Relaxed point defects in NaHg2GaSe4 (I-4)

Each is one defect in a periodic cell, named by the atoms that it adds and removes. Nearby atoms may have rearranged, and its site needn't be the most stable one. Unless it was free, the lattice is the bulk crystal's, which may come from another functional.

Se in place of one Hg atom (Ga6Hg11Na6Se25, charge +1, atomic moments summing to 0.6 μB), relaxed in r2SCAN:
48
Lattice="3.0063 -9.019 -6.2433 3.0063 9.019 -6.2433 9.019 -3.0063 6.2433" pbc="T T T"
Na 5.942 0.197 -12.252
Hg 6.025 -3.039 -9.412
Se 5.48 2.919 -9.127
Se 7.597 1.202 -8.119
Se 4.29 4.767 -8.037
Se 4.47 -1.402 -7.895
Se 10.488 -1.362 -7.92
Na 8.861 2.972 -6.435
Hg 6.061 -6.059 -6.257
Na 9.043 -3.04 -6.26
Hg 6.171 -0.045 -6.262
Na 3.121 3.004 -6.196
Na 3.128 -3.037 -6.104
Se 7.449 -7.692 -4.609
Se 10.524 1.656 -4.602
Se 4.691 7.531 -4.632
Se 4.724 -4.568 -4.481
Se 10.749 -4.376 -4.547
Se 7.405 -1.658 -4.528
Se 4.745 1.504 -4.547
Se 7.449 4.366 -4.502
Se 13.122 -1.352 -4.352
Ga 6.086 -9.13 -3.203
Hg 9.012 -6.015 -3.218
Hg 2.911 0.055 -3.196
Ga 6.045 -3.09 -3.122
Hg 9.009 -0.056 -3.079
Ga 6.023 2.97 -3.114
Hg 9.093 5.971 -3.009
Ga 11.976 -3.08 -2.931
Se 4.549 -1.696 -1.811
Se 10.729 -7.544 -1.734
Se 7.479 -4.393 -1.687
Se 1.384 1.625 -1.67
Se 7.495 1.678 -1.686
Se 4.609 4.334 -1.713
Se 10.604 -1.634 -1.586
Se 10.724 4.399 -1.606
Hg 8.841 -8.558 -0.274
Na 6.045 -0.078 -0.141
Hg 8.917 -2.936 0.019
Hg 9.079 2.999 0.016
Hg 3.319 -2.944 0.104
Se 10.334 -4.571 1.606
Se 7.608 -1.393 1.725
Se 10.394 1.373 1.682
Ga 8.907 -5.909 2.976
Ga 9.032 -0.028 3.115

Se in place of one Ga atom (Ga5Hg12Na6Se25, charge +3), loosely relaxed in r2SCAN:
48
Lattice="3.0063 -9.019 -6.2433 3.0063 9.019 -6.2433 9.019 -3.0063 6.2433" pbc="T T T"
Hg 5.795 -2.741 -9.649
Se 7.717 1.399 -8.003
Se 4.343 4.554 -7.98
Se 4.399 -1.348 -7.86
Se 10.373 -1.439 -7.835
Hg 6.339 -0.164 -6.45
Na 8.851 -3.299 -6.409
Na 3.012 -8.895 -6.241
Hg 12.008 -0.006 -6.241
Na 8.852 3.115 -6.134
Hg 5.836 -6.316 -5.964
Na 3.171 2.972 -6
Se 7.422 -1.712 -4.576
Se 10.611 1.611 -4.609
Se 4.681 7.658 -4.587
Se 7.502 -7.726 -4.545
Se 4.664 -4.423 -4.548
Se 13.326 -1.595 -4.526
Se 4.916 1.334 -4.478
Se 7.167 4.647 -4.46
Se 10.565 -4.302 -4.426
Hg 9.317 -0.332 -3.394
Hg 3.001 -6.062 -3.2
Se 6.043 3.003 -3.153
Ga 6.104 -9.068 -3.101
Ga 6.031 -3.063 -3.09
Ga 11.982 2.949 -3.137
Hg 8.995 -6.041 -3.041
Ga 12.021 -2.951 -3.022
Hg 2.859 -0.17 -2.987
Se 7.668 1.951 -1.86
Se 4.352 4.047 -1.93
Se 10.595 -7.676 -1.652
Se 4.65 -1.655 -1.658
Se 1.433 1.701 -1.748
Se 10.666 4.4 -1.677
Se 7.401 -4.4 -1.641
Se 10.684 -1.605 -1.532
Hg 2.752 -2.883 -0.243
Na 6.188 0.169 -0.217
Hg 8.953 -2.986 -0.02
Na 11.974 -6.025 0.057
Hg 9.126 3.425 0.213
Se 7.647 -1.34 1.645
Se 10.3 1.456 1.621
Se 10.284 -4.602 1.695
Ga 8.971 0.058 3.111
Hg 6.197 -2.793 3.323

Se in place of one Ga atom (Ga5Hg12Na6Se25, charge +1), relaxed in r2SCAN:
48
Lattice="3.0063 -9.019 -6.2433 3.0063 9.019 -6.2433 9.019 -3.0063 6.2433" pbc="T T T"
Hg 5.913 -2.862 -9.443
Hg 5.97 2.99 -9.38
Se 7.344 -4.681 -7.957
Se 7.624 1.372 -7.959
Se 10.404 -1.369 -7.895
Se 4.378 -1.337 -7.902
Se 4.41 4.669 -7.937
Na 8.951 -3.123 -6.311
Hg 6.142 -0.079 -6.327
Na 15.025 -3.01 -6.235
Na 3.063 3.022 -6.194
Na 9.004 3.003 -6.213
Hg 5.877 -6.089 -6.123
Se 7.392 -1.64 -4.561
Se 4.68 1.437 -4.574
Se 10.686 1.583 -4.56
Se 7.397 4.576 -4.592
Se 4.681 7.615 -4.556
Se 7.375 -7.615 -4.541
Se 4.622 -4.4 -4.501
Se 10.664 -4.403 -4.547
Se 13.361 -1.597 -4.55
Hg 9.187 -0.186 -3.229
Ga 6.032 -9.029 -3.11
Hg 9.017 -5.997 -3.126
Ga 6.017 -3.007 -3.102
Ga 12.021 -2.998 -3.11
Hg 2.914 -0.089 -3.074
Se 6.021 3.003 -3.103
Ga 12.01 3 -3.118
Se 7.66 1.622 -1.762
Se 10.597 -7.665 -1.698
Se 7.414 -4.367 -1.684
Se 4.651 -1.593 -1.687
Se 1.39 1.64 -1.698
Se 10.608 4.376 -1.704
Se 10.664 -1.682 -1.619
Hg 2.971 -2.923 -0.101
Hg 9.026 -9.018 -0.012
Na 12.006 -6.033 0.012
Hg 8.97 -3.01 -0.003
Na 6.078 0.113 -0.043
Hg 9.091 3.066 0.069
Se 10.329 -4.612 1.676
Se 7.673 -1.372 1.664
Se 10.379 1.403 1.705
Ga 9.009 0.012 3.133
Hg 6.079 -2.889 3.177

Se in place of one Ga atom (Ga5Hg12Na6Se25, charge +2, atomic moments summing to 0.7 μB), relaxed in r2SCAN:
48
Lattice="3.0063 -9.019 -6.2433 3.0063 9.019 -6.2433 9.019 -3.0063 6.2433" pbc="T T T"
Hg 5.846 -2.849 -9.529
Se 7.648 1.389 -7.979
Se 4.397 4.633 -7.953
Se 10.39 -1.384 -7.868
Se 4.386 -1.344 -7.887
Hg 6.234 -0.126 -6.383
Na 8.93 -3.178 -6.33
Na 3.006 -8.988 -6.225
Na 8.953 3.031 -6.185
Hg 5.86 -6.163 -6.084
Na 3.126 2.982 -6.135
Se 7.404 -1.662 -4.551
Se 10.679 1.601 -4.584
Se 7.404 -7.648 -4.542
Se 4.647 -4.4 -4.526
Se 10.628 -4.372 -4.493
Se 13.352 -1.596 -4.541
Se 4.764 1.374 -4.524
Se 7.322 4.593 -4.537
Se 4.671 7.617 -4.548
Hg 9.243 -0.218 -3.313
Hg 2.974 -6.03 -3.173
Ga 6.051 -9.04 -3.103
Hg 8.998 -6.018 -3.093
Ga 6.023 -3.031 -3.085
Ga 12.019 -2.974 -3.077
Se 6.02 3 -3.128
Ga 12.012 2.991 -3.124
Hg 2.892 -0.127 -3.019
Se 7.643 1.773 -1.813
Se 4.362 4.243 -1.781
Se 10.596 -7.669 -1.694
Se 7.413 -4.38 -1.662
Se 4.657 -1.62 -1.657
Se 1.392 1.659 -1.72
Se 10.63 4.392 -1.702
Se 10.66 -1.646 -1.592
Hg 2.888 -2.904 -0.133
Na 6.111 0.161 -0.095
Hg 9.037 -9.026 -0.014
Na 11.993 -6.038 0.019
Hg 8.968 -3.001 -0.004
Hg 9.111 3.218 0.123
Se 7.646 -1.368 1.647
Se 10.342 1.399 1.649
Se 10.325 -4.604 1.679
Ga 8.98 0.016 3.112
Hg 6.104 -2.855 3.237

Na in place of one Se atom (Ga6Hg12Na7Se23, charge +1), relaxed in r2SCAN:
48
Lattice="3.0063 -9.019 -6.2433 3.0063 9.019 -6.2433 9.019 -3.0063 6.2433" pbc="T T T"
Ga 8.987 -0.009 -9.369
Hg 5.995 2.981 -9.381
Hg 6.172 -3.017 -9.19
Se 4.506 -1.353 -7.892
Se 10.339 -1.376 -7.892
Se 7.679 1.449 -7.933
Se 4.558 4.713 -7.895
Hg 12.061 -0.131 -6.286
Hg 5.855 0.407 -6.344
Hg 5.849 -5.973 -6.208
Na 8.877 -3.073 -6.239
Se 7.311 -7.652 -4.629
Se 7.171 -1.511 -4.647
Se 4.402 1.613 -4.575
Se 4.569 -4.361 -4.532
Se 10.622 -4.363 -4.453
Se 13.389 -1.65 -4.525
Se 7.236 4.267 -4.482
Se 4.69 7.549 -4.542
Se 10.678 1.385 -4.436
Hg 9.236 -0.844 -3.362
Hg 8.93 -6.139 -3.168
Hg 2.895 -0.09 -3.169
Ga 5.964 -2.984 -3.114
Ga 12.095 -3.05 -3.031
Ga 12.033 2.873 -3.038
Na 8.695 2.399 -2.773
Ga 5.929 2.542 -2.817
Se 7.436 -4.329 -1.76
Se 4.666 -1.524 -1.678
Se 1.321 1.59 -1.677
Se 10.462 4.28 -1.722
Se 10.559 -7.649 -1.637
Se 4.532 4.213 -1.632
Se 10.713 -1.752 -1.499
Na 6.202 0.43 -0.302
Na 11.958 -5.902 0.017
Hg 3.245 -2.957 0.041
Na 11.989 0.221 -0.034
Na 11.996 5.891 -0.013
Na 6.145 -5.962 0.067
Hg 8.796 -3.013 0.104
Hg 9.458 3.311 0.495
Se 7.497 -1.284 1.643
Se 10.186 -4.633 1.727
Se 10.39 1.346 1.87
Hg 5.703 -2.883 2.856
Ga 8.913 -0.051 3.204

Na in place of one Se atom (Ga6Hg12Na7Se23, charge +3), relaxed in r2SCAN:
48
Lattice="3.0063 -9.019 -6.2433 3.0063 9.019 -6.2433 9.019 -3.0063 6.2433" pbc="T T T"
Hg 6.161 -2.798 -9.224
Se 7.674 1.6 -8.019
Se 10.235 -1.29 -7.883
Se 7.473 -4.656 -7.773
Se 4.519 -1.338 -7.782
Se 4.331 4.623 -7.771
Hg 6.198 0.218 -6.425
Hg 12.079 -0.196 -6.268
Na 9.097 -3.134 -6.171
Hg 5.713 -6.103 -6.083
Na 3.194 2.731 -6.053
Se 7.373 -7.565 -4.608
Se 4.553 -4.294 -4.571
Se 7.317 -1.579 -4.643
Se 7.24 4.529 -4.6
Se 4.607 7.719 -4.613
Se 10.802 -4.471 -4.452
Se 13.446 -1.629 -4.508
Se 10.629 1.383 -4.485
Se 4.962 1.406 -4.218
Ga 5.387 3.576 -3.485
Hg 9.409 -0.811 -3.402
Ga 5.971 -8.904 -3.169
Hg 9.044 -6.063 -3.138
Hg 2.901 -5.845 -3.142
Ga 6.004 -3.003 -3.147
Na 8.27 2.252 -3.113
Ga 12.166 -3.057 -3.031
Hg 2.853 -0.044 -3.008
Ga 11.889 2.849 -2.986
Se 7.445 -4.351 -1.78
Se 10.12 4.08 -1.813
Se 4.676 -1.562 -1.717
Se 10.558 -7.7 -1.645
Se 1.295 1.552 -1.584
Se 10.734 -1.853 -1.492
Hg 2.923 -2.75 -0.174
Na 11.719 5.785 -0.183
Na 6.161 -5.952 0.024
Na 11.857 -5.906 -0.003
Na 6.098 0.081 -0.022
Hg 8.912 -3.219 0.089
Hg 9.595 3.08 0.522
Se 7.696 -1.405 1.692
Se 10.224 -4.69 1.869
Se 10.618 1.24 1.937
Hg 5.75 -2.618 2.963
Ga 8.991 -0.024 3.233

Na in place of one Se atom (Ga6Hg12Na7Se23, charge -1), relaxed in r2SCAN:
48
Lattice="3.0063 -9.019 -6.2433 3.0063 9.019 -6.2433 9.019 -3.0063 6.2433" pbc="T T T"
Hg 6.259 -3.157 -9.577
Se 4.588 -1.346 -8.085
Se 10.453 -1.342 -8.133
Se 4.407 4.533 -8.042
Se 7.752 -4.499 -7.857
Se 7.577 1.463 -7.92
Hg 5.49 0.368 -6.383
Hg 6.171 -5.937 -6.333
Na 3.083 -2.884 -6.301
Hg 5.898 5.776 -6.311
Na 8.816 -2.555 -6.163
Na 2.963 3.283 -5.967
Se 10.77 1.62 -4.672
Se 7.455 -7.543 -4.611
Se 4.808 -4.273 -4.6
Se 10.671 -4.079 -4.644
Se 13.44 -1.488 -4.643
Se 4.747 7.74 -4.644
Se 7.45 4.644 -4.471
Se 4.768 1.811 -4.397
Se 7.266 -1.14 -4.241
Hg 9.645 -0.384 -3.403
Hg 3.171 -5.958 -3.319
Hg 9.245 -5.893 -3.345
Ga 12.158 -2.954 -3.168
Hg 3.068 0.172 -3.187
Ga 5.996 -8.837 -3.107
Ga 6.104 -2.933 -3.048
Ga 6.515 3.01 -2.705
Se 10.644 -7.576 -1.728
Se 7.504 -4.374 -1.715
Se 4.554 -1.647 -1.664
Se 1.406 1.758 -1.711
Se 10.501 4.035 -1.645
Se 10.906 -1.636 -1.503
Na 6.818 0.027 -1.473
Hg 8.998 -9.071 -0.222
Na 11.936 5.931 -0.15
Hg 7.782 2.378 -0.071
Hg 9.054 -3.031 -0.048
Na 5.955 -5.902 0.051
Na 4.872 -1.314 1.246
Se 7.753 -1.215 1.529
Se 10.422 -4.54 1.722
Se 10.167 1.823 1.662
Hg 6.637 -3.187 2.954
Ga 9.063 -5.99 3.117
Ga 9.138 0.193 3.069

Na in place of one Se atom (Ga6Hg12Na7Se23, charge +2, atomic moments summing to 0.5 μB), relaxed in r2SCAN:
48
Lattice="3.0063 -9.019 -6.2433 3.0063 9.019 -6.2433 9.019 -3.0063 6.2433" pbc="T T T"
Ga 9.002 -0.005 -9.362
Hg 6.115 -3.023 -9.201
Se 7.695 1.473 -7.96
Se 10.322 -1.374 -7.861
Se 4.548 4.705 -7.892
Se 7.546 -4.789 -7.84
Se 4.512 -1.385 -7.847
Hg 5.971 0.336 -6.383
Hg 12.092 -0.165 -6.259
Hg 5.801 -6.063 -6.181
Na 8.894 -3.063 -6.188
Se 7.326 -7.645 -4.607
Se 4.6 -4.344 -4.561
Se 7.228 -1.477 -4.595
Se 4.439 1.518 -4.606
Se 7.251 4.347 -4.592
Se 13.409 -1.663 -4.496
Se 4.651 7.566 -4.513
Se 10.639 -4.379 -4.428
Se 10.673 1.38 -4.423
Hg 9.331 -0.816 -3.345
Hg 3.009 -6.005 -3.17
Ga 5.749 2.946 -3.194
Hg 8.95 -6.133 -3.134
Ga 6.001 -2.994 -3.129
Hg 2.866 -0.143 -3.101
Ga 12.116 -3.075 -3.005
Ga 12.008 2.872 -3.015
Na 8.599 2.429 -2.844
Se 7.438 -4.341 -1.755
Se 4.703 -1.515 -1.695
Se 1.326 1.569 -1.674
Se 10.401 4.251 -1.721
Se 10.558 -7.677 -1.628
Se 10.742 -1.798 -1.463
Na 6.165 0.349 -0.201
Na 6.18 -6.008 0.042
Na 11.918 -5.922 0.031
Hg 3.101 -2.798 -0.041
Na 12.018 0.174 -0.03
Na 11.961 5.874 -0.032
Hg 8.818 -3.037 0.091
Hg 9.456 3.294 0.523
Se 7.528 -1.324 1.663
Se 10.177 -4.644 1.753
Se 10.414 1.319 1.864
Hg 5.724 -2.837 2.939
Ga 8.921 -0.052 3.21

Na in place of one Ga atom (Ga5Hg12Na7Se24, charge -2), relaxed in r2SCAN:
48
Lattice="3.0063 -9.019 -6.2433 3.0063 9.019 -6.2433 9.019 -3.0063 6.2433" pbc="T T T"
Hg 6.381 -3.018 -9.218
Hg 5.929 2.928 -9.206
Se 4.438 -1.456 -8.077
Se 10.523 -1.333 -8.042
Se 7.557 1.271 -7.862
Se 4.443 4.718 -7.863
Se 7.683 -4.456 -7.563
Hg 5.65 0.032 -6.271
Hg 5.935 -5.774 -6.243
Na 3.046 -2.964 -6.25
Na 9.178 -2.721 -6.08
Se 4.387 1.665 -4.782
Se 10.753 -4.498 -4.675
Se 7.542 4.512 -4.731
Se 13.375 -1.597 -4.572
Se 7.213 -1.528 -4.623
Se 4.745 7.628 -4.594
Se 7.271 -7.514 -4.549
Se 10.636 1.482 -4.481
Se 4.514 -4.426 -4.433
Hg 2.857 0.13 -3.395
Hg 9.035 -5.977 -3.256
Ga 12.048 -3.103 -3.205
Ga 5.945 -2.953 -3.155
Ga 6.007 -8.982 -3.106
Ga 11.989 2.937 -3.089
Hg 8.852 -0.093 -3.043
Na 6.072 2.937 -3.021
Se 4.548 -1.476 -1.855
Se 7.401 -4.33 -1.777
Se 10.599 -1.786 -1.814
Se 10.607 -7.616 -1.697
Se 10.575 4.286 -1.686
Se 1.429 1.663 -1.601
Se 7.523 1.318 -1.362
Na 11.743 0.084 -0.184
Na 6.125 -6.076 -0.062
Hg 9.003 -3.038 -0.059
Hg 3.281 -2.916 -0.061
Hg 8.99 -8.991 -0.027
Hg 9.151 2.713 0.033
Na 12.001 5.945 -0.008
Na 5.871 -0.193 0.218
Se 10.274 -4.678 1.658
Se 7.835 -1.381 1.733
Se 10.563 1.455 1.895
Hg 6.125 -3.056 2.912
Ga 9.116 0.054 3.21

Na in place of one Ga atom (Ga5Hg12Na7Se24, charge -1, atomic moments summing to 0.7 μB), relaxed in r2SCAN:
48
Lattice="3.0063 -9.019 -6.2433 3.0063 9.019 -6.2433 9.019 -3.0063 6.2433" pbc="T T T"
Hg 6.366 -2.998 -9.229
Hg 5.931 2.932 -9.216
Se 4.424 -1.436 -8.085
Se 10.53 -1.327 -8.057
Se 7.572 1.294 -7.863
Se 4.435 4.704 -7.864
Se 7.648 -4.391 -7.5
Na 3.042 -2.959 -6.256
Hg 5.684 0.059 -6.325
Hg 5.917 -5.8 -6.219
Na 9.227 -2.674 -6.05
Se 10.75 -4.521 -4.681
Se 4.397 1.613 -4.746
Se 7.498 4.521 -4.665
Se 13.389 -1.59 -4.598
Se 7.208 -1.488 -4.626
Se 4.755 7.612 -4.594
Se 7.263 -7.504 -4.544
Se 10.633 1.484 -4.499
Se 4.507 -4.411 -4.438
Hg 2.817 0.101 -3.371
Ga 12.053 -3.09 -3.257
Hg 9.029 -5.988 -3.231
Ga 5.943 -2.941 -3.163
Ga 6.001 -8.987 -3.112
Hg 8.915 -0.085 -3.066
Ga 11.981 2.928 -3.082
Na 6.049 2.911 -2.953
Se 4.541 -1.475 -1.859
Se 7.393 -4.32 -1.788
Se 10.601 -1.812 -1.823
Se 10.615 -7.609 -1.703
Se 10.562 4.29 -1.701
Se 1.43 1.667 -1.608
Se 7.56 1.254 -1.319
Na 11.77 0.043 -0.189
Hg 8.99 -3.066 -0.058
Hg 3.296 -2.962 -0.092
Hg 8.991 -8.995 -0.049
Na 6.095 -6.027 -0.037
Hg 9.167 2.736 0.029
Na 12.015 5.926 -0.021
Na 5.819 -0.221 0.245
Se 10.261 -4.694 1.654
Se 7.851 -1.364 1.707
Se 10.591 1.448 1.886
Hg 6.137 -3.026 2.894
Ga 9.117 0.06 3.206

Hg in place of one Se atom (Ga6Hg13Na6Se23, charge +2), relaxed in r2SCAN:
48
Lattice="3.0063 -9.019 -6.2433 3.0063 9.019 -6.2433 9.019 -3.0063 6.2433" pbc="T T T"
Hg 6.16 -2.968 -9.198
Se 7.702 1.523 -8.023
Se 4.524 -1.349 -7.861
Se 10.321 -1.29 -7.884
Se 4.496 4.726 -7.91
Se 7.611 -4.78 -7.847
Hg 6.161 0.2 -6.385
Na 3.113 3.032 -6.262
Na 9.051 -3.09 -6.21
Hg 5.856 -6.131 -6.142
Se 7.433 -7.691 -4.673
Se 7.283 4.517 -4.657
Se 4.641 -4.346 -4.597
Se 7.326 -1.57 -4.618
Se 4.653 1.477 -4.552
Se 4.597 7.663 -4.562
Se 10.719 -4.44 -4.46
Se 13.408 -1.629 -4.534
Se 10.66 1.471 -4.491
Ga 5.749 3.193 -3.378
Hg 9.302 -0.54 -3.318
Ga 6.006 -8.967 -3.174
Hg 8.961 -6.11 -3.152
Hg 2.983 -5.947 -3.21
Ga 6.022 -3.002 -3.135
Ga 12.113 -3.042 -3.047
Hg 2.931 -0.094 -3.045
Ga 11.984 2.918 -3.049
Hg 8.066 2.177 -2.345
Se 10.275 4.188 -1.817
Se 10.602 -7.657 -1.665
Se 7.428 -4.381 -1.747
Se 4.743 -1.527 -1.681
Se 1.347 1.579 -1.662
Se 10.705 -1.778 -1.527
Na 6.353 0.383 -0.353
Hg 3.001 -2.723 -0.089
Na 11.833 5.861 -0.149
Hg 9.087 -9.071 -0.003
Na 11.938 -5.905 0.024
Na 6.09 -5.984 0.073
Hg 8.865 -3.079 0.06
Hg 9.521 3.195 0.498
Se 7.604 -1.3 1.619
Se 10.236 -4.602 1.778
Se 10.543 1.288 1.857
Hg 5.765 -2.689 2.936
Ga 8.979 -0.031 3.181

Hg in place of one Se atom (Ga6Hg13Na6Se23, charge -2), loosely relaxed in r2SCAN:
48
Lattice="3.0063 -9.019 -6.2433 3.0063 9.019 -6.2433 9.019 -3.0063 6.2433" pbc="T T T"
Hg 6.294 -3.092 -9.399
Se 10.443 -1.412 -8.056
Se 4.486 4.737 -8.068
Se 7.737 -4.678 -7.859
Se 4.726 -1.426 -7.942
Se 7.7 1.378 -7.947
Hg 6.053 -6.085 -6.284
Na 9.029 -2.871 -6.128
Hg 6.089 -0.023 -6.149
Na 9.027 3.016 -6.128
Se 7.239 4.689 -4.812
Se 4.69 -4.403 -4.651
Se 4.614 1.802 -4.742
Se 4.596 7.76 -4.651
Se 7.486 -7.64 -4.624
Se 10.674 1.452 -4.557
Se 13.4 -1.557 -4.538
Se 10.748 -4.183 -4.376
Se 7.47 -1.409 -4.37
Hg 2.993 0.197 -3.36
Ga 6.022 -2.925 -3.264
Ga 6.049 3.157 -3.319
Ga 6.057 -8.985 -3.188
Hg 3.093 -6.051 -3.182
Hg 9.086 -5.909 -3.174
Ga 12.256 -3.012 -2.969
Hg 7.936 1.908 -2.321
Hg 9.464 -0.218 -2.078
Se 4.598 -1.49 -1.894
Se 10.278 3.989 -1.848
Se 10.615 -7.681 -1.708
Se 7.32 -4.36 -1.749
Se 1.361 1.535 -1.63
Se 11.136 -2.028 -1.092
Na 6.245 0.075 -0.324
Hg 2.929 -2.697 -0.219
Na 11.643 5.78 -0.169
Hg 8.917 -8.962 -0.096
Na 12.029 -5.907 -0.088
Hg 8.85 -3.085 -0.031
Na 11.926 0.417 -0.013
Hg 7.901 2.32 0.505
Se 10.33 -4.568 1.665
Se 7.693 -1.35 1.671
Se 10.344 1.587 1.866
Ga 8.97 -6.04 2.994
Hg 6.099 -3.088 2.989
Ga 9.121 0.004 3.163

Hg in place of one Se atom (Ga6Hg13Na6Se23, charge -1, atomic moments summing to 0.6 μB), loosely relaxed in r2SCAN:
48
Lattice="3.0063 -9.019 -6.2433 3.0063 9.019 -6.2433 9.019 -3.0063 6.2433" pbc="T T T"
Hg 6.231 -2.785 -9.134
Se 4.47 4.832 -8.058
Se 10.392 -1.407 -8.016
Se 7.652 -4.662 -7.885
Se 7.666 1.421 -7.947
Se 4.475 -1.295 -7.825
Hg 6.033 -6.072 -6.265
Hg 11.99 -0.07 -6.311
Na 9.207 -3.129 -6.165
Hg 6.066 0.116 -6.194
Se 7.203 4.649 -4.802
Se 7.409 -1.619 -4.66
Se 10.703 1.543 -4.668
Se 4.538 1.733 -4.738
Se 7.475 -7.612 -4.584
Se 4.699 -4.432 -4.569
Se 4.613 7.756 -4.603
Se 10.921 -4.51 -4.493
Se 13.391 -1.591 -4.537
Ga 5.945 3.14 -3.352
Ga 6.044 -8.96 -3.155
Hg 3.008 -6.003 -3.151
Hg 9.089 -5.92 -3.194
Ga 6.048 -2.963 -3.197
Hg 2.967 0.149 -3.226
Ga 12.077 -2.996 -3.054
Hg 9.028 -0.084 -3.035
Hg 7.781 2.209 -1.931
Se 10.258 4.055 -1.911
Se 4.73 -1.433 -1.834
Se 10.605 -7.722 -1.68
Se 7.441 -4.306 -1.732
Se 10.742 -1.644 -1.589
Se 1.34 1.399 -1.458
Hg 3.011 -2.662 -0.205
Na 6.294 0.195 -0.163
Na 11.914 0.358 -0.102
Na 11.598 5.661 -0.076
Na 12.026 -6.049 -0.012
Na 6.018 -5.912 0.036
Hg 9.009 -2.944 -0.025
Hg 8.777 1.985 0.538
Se 10.374 -4.536 1.631
Se 7.724 -1.351 1.723
Se 10.693 1.256 2.196
Ga 8.965 -5.974 2.972
Hg 6.012 -3.014 2.96
Ga 9.108 -0.128 3.338

Hg in place of one Na atom (Ga6Hg13Na5Se24, charge +1), relaxed in r2SCAN:
48
Lattice="3.0063 -9.019 -6.2433 3.0063 9.019 -6.2433 9.019 -3.0063 6.2433" pbc="T T T"
Hg 5.954 -3.033 -9.389
Se 7.579 -4.65 -7.96
Se 4.447 -1.344 -7.964
Se 10.363 -1.333 -7.979
Se 7.577 1.37 -7.952
Se 4.428 4.62 -7.955
Na 8.998 -3 -6.253
Hg 6.068 -5.949 -6.192
Hg 6.002 0.014 -6.231
Na 3.008 2.99 -6.234
Na 9.006 3.006 -6.21
Se 13.375 -1.579 -4.654
Se 7.368 -7.612 -4.573
Se 4.66 -4.383 -4.562
Se 10.663 -4.431 -4.57
Se 7.355 -1.586 -4.553
Se 4.623 7.593 -4.631
Se 4.658 1.588 -4.526
Se 10.691 1.613 -4.51
Se 7.343 4.448 -4.524
Ga 5.963 -8.972 -3.163
Hg 3.042 -6.007 -3.173
Ga 12.054 -3.049 -3.171
Hg 9.024 -0.028 -3.153
Hg 8.999 -6.01 -3.133
Ga 6.022 -3.002 -3.111
Hg 3.054 -0.058 -3.13
Ga 6.009 3.006 -3.105
Se 10.667 -1.657 -1.75
Se 10.605 -7.657 -1.693
Se 7.425 -4.369 -1.69
Se 4.64 -1.648 -1.657
Se 7.47 1.67 -1.719
Se 1.434 1.631 -1.623
Se 10.6 4.363 -1.628
Hg 8.927 -8.937 -0.077
Hg 3.041 -3.071 -0.071
Hg 9.059 -3.002 -0.068
Na 12.02 -5.979 -0.013
Na 6.083 0.023 0.007
Hg 8.984 2.938 0.073
Se 10.371 -4.568 1.708
Se 7.69 -1.468 1.699
Se 10.353 1.333 1.728
Ga 9.069 -5.993 3.146
Hg 5.983 -2.963 3.104
Ga 8.969 -0.053 3.166
Hg 9.017 -3.004 6.217

Hg in place of one Ga atom (Ga5Hg13Na6Se24, charge -1), relaxed in r2SCAN:
48
Lattice="3.0063 -9.019 -6.2433 3.0063 9.019 -6.2433 9.019 -3.0063 6.2433" pbc="T T T"
Ga 9.001 0.009 -9.364
Hg 6.127 -3.011 -9.274
Hg 5.963 2.981 -9.299
Se 4.401 -1.399 -7.98
Se 10.481 -1.332 -7.996
Se 7.557 1.299 -7.913
Se 4.432 4.713 -7.912
Se 7.598 -4.488 -7.702
Hg 5.956 -5.906 -6.259
Na 3.017 -3.009 -6.234
Hg 5.883 -0.028 -6.24
Na 9.141 -2.856 -6.144
Se 4.478 1.555 -4.717
Se 7.529 4.503 -4.695
Se 10.723 -4.47 -4.59
Se 7.319 -1.573 -4.559
Se 13.368 -1.595 -4.558
Se 4.686 7.6 -4.563
Se 7.294 -7.546 -4.538
Se 4.595 -4.427 -4.484
Se 10.653 1.532 -4.516
Hg 2.941 0.001 -3.28
Hg 9.03 -6.008 -3.182
Ga 12.038 -3.051 -3.151
Ga 5.99 -2.989 -3.13
Hg 8.985 -0.055 -3.058
Hg 6.025 2.978 -3.084
Ga 11.984 2.98 -3.103
Se 4.576 -1.58 -1.773
Se 10.615 -7.652 -1.697
Se 7.429 -4.344 -1.731
Se 10.628 -1.719 -1.724
Se 1.433 1.644 -1.675
Se 10.585 4.355 -1.701
Se 7.505 1.442 -1.498
Na 6.085 -6.082 -0.07
Na 11.909 0.074 -0.091
Hg 9.01 -9.003 -0.015
Hg 3.129 -2.957 -0.015
Hg 9.007 -3.014 -0.028
Hg 9.082 2.891 -0.013
Na 12.022 5.992 -0.003
Na 5.902 -0.089 0.117
Se 10.296 -4.653 1.661
Se 7.76 -1.367 1.688
Se 10.454 1.447 1.782
Hg 6.068 -2.979 2.989
Ga 9.08 0.027 3.16

Ga in place of one Se atom (Ga7Hg12Na6Se23, charge +1), relaxed in r2SCAN:
48
Lattice="3.0063 -9.019 -6.2433 3.0063 9.019 -6.2433 9.019 -3.0063 6.2433" pbc="T T T"
Hg 6.39 -2.913 -9.101
Se 10.245 -1.435 -7.99
Se 7.666 1.539 -8.003
Se 4.313 4.757 -8.029
Se 4.591 -1.365 -7.837
Hg 11.846 -0.159 -6.287
Hg 6.016 0.311 -6.343
Hg 5.917 -6.16 -6.172
Na 3.087 3.144 -6.134
Na 9.051 -3.125 -6.04
Se 7.17 4.67 -4.865
Se 7.47 -7.631 -4.571
Se 4.697 -4.341 -4.6
Se 7.33 -1.469 -4.559
Se 10.488 1.471 -4.552
Se 4.535 7.768 -4.592
Se 10.947 -4.551 -4.544
Se 13.351 -1.561 -4.536
Se 4.739 1.635 -4.46
Hg 9.395 -0.653 -3.275
Ga 11.889 2.988 -3.26
Ga 6.163 3.174 -3.253
Ga 5.991 -8.937 -3.161
Hg 9.191 -6.017 -3.192
Hg 2.994 -5.911 -3.229
Ga 12.174 -3.102 -3.068
Ga 6.058 -2.977 -3.124
Hg 2.989 0.03 -3.056
Se 10.132 4.279 -2.134
Ga 8.245 2.691 -1.954
Se 7.517 -4.341 -1.775
Se 4.705 -1.543 -1.691
Se 10.539 -7.772 -1.575
Se 4.717 4.203 -1.572
Se 10.84 -1.779 -1.497
Se 1.279 1.379 -1.465
Na 6.235 0.375 -0.309
Hg 2.772 -2.687 -0.222
Na 11.492 5.633 -0.063
Na 11.965 -5.967 -0.023
Na 6.05 -5.855 0.013
Hg 8.903 -3.01 0.044
Hg 9.01 2.004 0.336
Se 7.695 -1.194 1.607
Se 10.302 -4.554 1.708
Se 10.629 1.251 2.195
Hg 5.782 -2.663 2.656
Ga 9.041 -0.119 3.366
